Relaxed crystal structures

Hf2CN (P63/mmc), relaxed in r2SCAN:
{"group": "P6_3/mmc", "cell": {"a": 3.214, "c": 11.012}, "sites": [["Hf", "4f", "1/3", "2/3", 0.1179], ["C", "2a", 0, 0, 0], ["N", "2d", "1/3", "2/3", 0.75]]}

Hf3N2 (R3m), relaxed in r2SCAN:
{"group": "R3m", "cell": {"a": 3.184, "c": 23.752}, "sites": [["Hf", "3a", 0, 0, 0], ["Hf", "3a", 0, 0, 0.7778], ["Hf", "3a", 0, 0, 0.5541], ["N", "3a", 0, 0, 0.3895], ["N", "3a", 0, 0, 0.2742]]}

Hf4CN (R-3m), relaxed in r2SCAN:
{"group": "R-3m", "cell": {"a": 3.256, "c": 31.152}, "sites": [["Hf", "6c", 0, 0, 0.293], ["Hf", "6c", 0, 0, 0.1263], ["C", "3a", 0, 0, 0], ["N", "3b", 0, 0, 0.5]]}
